Relaxed surfaces of BeCa7Zn16Sb16 (P3m1)

Miller indices refer to the conventional cell with roughly a = 8.8 Å, c = 14.7 Å. A slab's termination, or an adsorbate's site, needn't be the most stable one. Unless it was free, the lattice is the bulk crystal's, which may come from another functional.

A (10-11) slab (2 Be, 14 Ca, 32 Sb and 32 Zn atoms), relaxed in r2SCAN with the first 36 atoms held:
80
Lattice="8.8381 0 0 4.419 16.8757 0 0 0 27.307" pbc="T T F"
Zn 4.419 13.664 10.934
Zn 2.167 5.146 10.986
Zn 6.671 5.146 10.986
Sb 8.838 3.713 11.66
Sb 4.419 3.829 11.714
Sb 6.574 12.166 11.704
Sb 11.102 12.166 11.704
Ca 8.838 9.802 11.943
Ca 2.224 1.537 11.994
Ca 6.614 1.537 11.994
Sb 2.216 7.598 12.202
Sb 6.623 7.598 12.202
Sb 8.838 16.049 12.213
Sb 4.419 16.067 12.231
Be 4.419 11.522 12.772
Zn 8.838 6.252 12.952
Zn 4.419 6.368 12.976
Zn 6.618 14.715 12.972
Zn 11.058 14.715 12.972
Zn 8.838 3.443 14.331
Zn 4.419 3.388 14.358
Zn 6.679 11.888 14.422
Zn 10.997 11.888 14.422
Sb 4.419 10.473 15.03
Sb 2.206 2.09 15.131
Sb 6.632 2.09 15.131
Sb 8.838 10.497 15.113
Ca 2.174 8.094 15.298
Ca 6.665 8.094 15.298
Ca 4.419 16.704 15.409
Ca 8.838 16.688 15.382
Sb 4.419 5.867 15.619
Sb 8.838 5.858 15.622
Sb 6.621 14.337 15.631
Sb 11.055 14.337 15.631
Zn 4.419 12.988 16.367
Zn 4.419 6.863 8.182
Sb 8.838 13.928 8.236
Sb 2.192 5.529 8.273
Sb 6.646 5.529 8.273
Zn 8.838 6.922 8.303
Sb 4.419 13.975 8.258
Zn 6.637 15.348 8.277
Zn 11.04 15.348 8.277
Sb 4.419 9.421 8.402
Sb 2.209 1.038 8.611
Sb 6.629 1.038 8.611
Ca 4.419 3.401 8.643
Ca 8.838 3.369 8.568
Ca 6.596 11.711 8.576
Ca 11.08 11.711 8.576
Sb 8.838 9.483 8.676
Zn 8.838 0.038 9.719
Zn 4.419 0.099 9.724
Zn 2.317 8.591 9.772
Zn 6.522 8.591 9.772
Zn 8.838 13.718 10.876
Zn 2.224 4.543 16.529
Zn 6.614 4.543 16.529
Zn 8.838 13.061 16.488
Be 8.838 7.618 17.487
Zn 4.419 9.542 17.584
Zn 8.838 10.137 17.704
Zn 2.243 1.418 17.76
Zn 6.595 1.418 17.76
Sb 4.419 0.039 18.643
Sb 6.746 8.441 18.612
Sb 10.93 8.441 18.612
Sb 8.838 0.149 18.671
Ca 4.419 6.127 18.697
Ca 6.573 14.769 18.696
Ca 11.103 14.769 18.696
Zn 6.65 11.033 19.016
Zn 11.026 11.033 19.016
Sb 4.419 12.356 19.035
Zn 4.419 2.634 19.053
Zn 8.838 2.713 19.138
Sb 2.206 4.035 19.138
Sb 6.632 4.035 19.138
Sb 8.838 12.515 19.161

A (10-11) slab (2 Be, 14 Ca, 32 Sb and 32 Zn atoms), relaxed in r2SCAN with the first 37 atoms held:
80
Lattice="8.8381 0 0 4.419 16.8757 0 0 0 27.3369" pbc="T T F"
Zn 6.578 15.36 10.999
Zn 11.098 15.36 10.999
Sb 8.838 13.945 11.607
Sb 2.213 5.561 11.707
Sb 6.625 5.561 11.707
Sb 4.419 13.969 11.689
Ca 6.593 11.566 11.875
Ca 11.084 11.566 11.875
Ca 4.419 3.3 11.986
Ca 8.838 3.284 11.958
Sb 2.217 0.933 12.207
Sb 6.621 0.933 12.207
Sb 4.419 9.329 12.199
Sb 8.838 9.338 12.196
Zn 8.838 16.459 12.943
Zn 2.237 8.082 13.005
Zn 6.601 8.082 13.005
Zn 4.419 16.522 12.989
Zn 4.419 13.664 14.331
Zn 2.167 5.146 14.384
Zn 6.671 5.146 14.384
Zn 8.838 13.678 14.404
Sb 8.838 3.713 15.058
Sb 4.419 3.829 15.112
Sb 6.574 12.166 15.101
Sb 11.102 12.166 15.101
Ca 8.838 9.802 15.341
Ca 2.224 1.537 15.392
Ca 6.614 1.537 15.392
Sb 2.216 7.598 15.6
Sb 6.623 7.598 15.6
Sb 8.838 16.049 15.611
Sb 4.419 16.067 15.629
Be 4.419 11.522 16.17
Zn 8.838 6.252 16.35
Zn 6.618 14.715 16.37
Zn 11.058 14.715 16.37
Sb 4.419 7.208 8.065
Zn 4.419 0.361 8.171
Sb 8.838 7.312 8.167
Zn 6.591 8.665 8.235
Zn 11.085 8.665 8.235
Sb 6.733 15.637 8.244
Sb 10.943 15.637 8.244
Zn 8.838 0.138 8.517
Sb 8.838 2.725 8.582
Sb 4.419 2.863 8.614
Ca 2.167 5.145 8.631
Ca 6.671 5.145 8.631
Sb 6.616 11.214 8.612
Sb 11.06 11.214 8.612
Ca 4.419 13.384 8.585
Be 8.838 15.031 9.431
Zn 4.419 10.01 9.631
Zn 2.23 1.801 9.707
Zn 6.608 1.801 9.707
Zn 8.838 10.399 9.709
Zn 4.419 6.936 10.771
Zn 8.838 6.889 10.822
Zn 4.419 6.35 16.475
Zn 4.419 3.063 17.634
Zn 8.838 3.167 17.654
Zn 6.75 11.715 17.726
Zn 10.926 11.715 17.726
Sb 4.419 10.461 18.392
Ca 2.194 8.056 18.603
Ca 6.644 8.056 18.603
Sb 2.206 1.958 18.699
Sb 6.632 1.958 18.699
Sb 8.838 10.398 18.742
Ca 4.419 16.589 18.693
Ca 8.838 16.58 18.697
Zn 2.231 4.51 19.136
Zn 6.607 4.51 19.136
Sb 8.838 5.839 19.084
Zn 4.419 12.97 19.146
Sb 6.633 14.346 19.106
Sb 11.043 14.346 19.106
Sb 4.419 5.908 19.179
Zn 8.838 12.957 19.212

A (10-13) slab (3 Be, 21 Ca, 48 Sb and 48 Zn atoms), relaxed in r2SCAN with the first 53 atoms held:
120
Lattice="8.8381 0 0 4.419 27.4492 0 0 0 29.5392" pbc="T T F"
Zn 2.199 11.889 11.734
Zn 6.639 11.889 11.734
Sb 6.635 27.142 11.722
Sb 11.042 27.142 11.722
Sb 8.838 13.43 11.763
Zn 8.838 25.691 11.781
Ca 8.838 1.734 12.592
Ca 6.614 15.584 12.722
Ca 11.062 15.584 12.722
Sb 8.838 17.638 13.515
Sb 2.264 3.905 13.56
Sb 6.574 3.905 13.56
Zn 4.419 5.587 13.636
Sb 4.419 17.711 13.619
Zn 6.671 19.217 13.642
Zn 11.006 19.217 13.642
Zn 8.838 5.563 13.706
Zn 8.838 8.703 13.821
Sb 4.419 23.932 13.825
Sb 8.838 23.942 13.827
Zn 4.419 8.735 13.892
Sb 2.202 10.239 13.853
Sb 6.636 10.239 13.853
Zn 6.601 22.449 13.905
Zn 11.075 22.449 13.905
Be 4.419 2.815 14.166
Ca 6.593 26.034 14.655
Ca 11.084 26.034 14.655
Ca 4.419 12.404 14.805
Ca 8.838 12.404 14.837
Sb 4.419 0.783 15.605
Sb 8.838 0.762 15.689
Sb 6.632 14.504 15.72
Sb 11.044 14.504 15.72
Zn 4.419 16.015 15.694
Zn 8.838 16.076 15.699
Zn 2.159 2.313 15.781
Zn 6.679 2.313 15.781
Zn 2.22 5.486 15.928
Zn 6.618 5.486 15.928
Sb 8.838 7.021 15.931
Zn 8.838 19.199 15.898
Sb 6.623 20.74 15.916
Sb 11.054 20.74 15.916
Sb 4.419 7.027 15.957
Zn 4.419 19.288 15.975
Ca 8.838 22.781 16.786
Ca 2.195 9.181 16.916
Ca 6.643 9.181 16.916
Sb 4.419 11.235 17.709
Sb 6.574 24.952 17.754
Sb 11.102 24.952 17.754
Zn 8.838 26.61 17.9
Sb 2.021 6.353 7.551
Sb 6.817 6.353 7.551
Zn 8.838 4.671 7.813
Zn 4.419 5.149 8.129
Ca 4.419 8.255 8.556
Be 8.838 6.818 8.961
Sb 4.419 2.812 9.226
Sb 2.215 10.38 9.298
Sb 6.623 10.38 9.298
Sb 8.838 2.776 9.545
Sb 6.62 16.675 9.542
Sb 11.056 16.675 9.542
Zn 8.838 11.497 9.939
Zn 2.298 1.678 10.082
Zn 6.54 1.678 10.082
Zn 4.419 11.532 10.073
Zn 4.419 15.47 10.121
Zn 8.838 15.491 10.102
Ca 2.247 4.976 10.503
Ca 6.591 4.976 10.503
Ca 8.838 18.675 10.531
Ca 4.419 18.659 10.602
Zn 2.202 8.716 11.384
Zn 6.637 8.716 11.384
Sb 6.626 20.847 11.418
Sb 11.05 20.847 11.418
Sb 8.838 7.147 11.492
Sb 4.419 7.2 11.562
Sb 4.419 13.481 11.875
Zn 4.419 25.83 11.893
Zn 8.838 22.008 12.033
Zn 4.419 22.084 11.979
Zn 2.221 12.545 17.457
Zn 6.617 12.545 17.457
Zn 6.621 16.384 17.568
Zn 11.055 16.384 17.568
Zn 4.419 26.668 17.811
Sb 2.21 3.787 18.034
Sb 6.629 3.787 18.034
Zn 4.419 2.238 18.109
Sb 8.838 11.448 18.067
Zn 8.838 2.269 18.208
Sb 4.419 17.576 18.211
Sb 8.838 17.554 18.179
Be 4.419 23.78 18.673
Ca 6.641 19.774 18.823
Ca 11.035 19.774 18.823
Ca 4.419 5.941 19.053
Ca 8.838 5.945 19.06
Zn 4.419 9.358 19.52
Zn 6.697 22.956 19.47
Zn 10.979 22.956 19.47
Zn 8.838 9.362 19.592
Zn 6.639 26.854 19.615
Zn 11.037 26.854 19.615
Sb 2.214 8.176 20.069
Sb 6.624 8.176 20.069
Sb 8.838 21.709 20.092
Sb 4.419 21.902 20.209
Sb 8.838 0.544 20.345
Sb 4.419 0.601 20.319
Ca 2.202 2.873 21.06
Ca 6.636 2.873 21.06
Zn 2.216 6.059 21.607
Zn 6.622 6.059 21.607
Sb 4.419 4.798 22.138
Sb 8.838 4.81 22.133
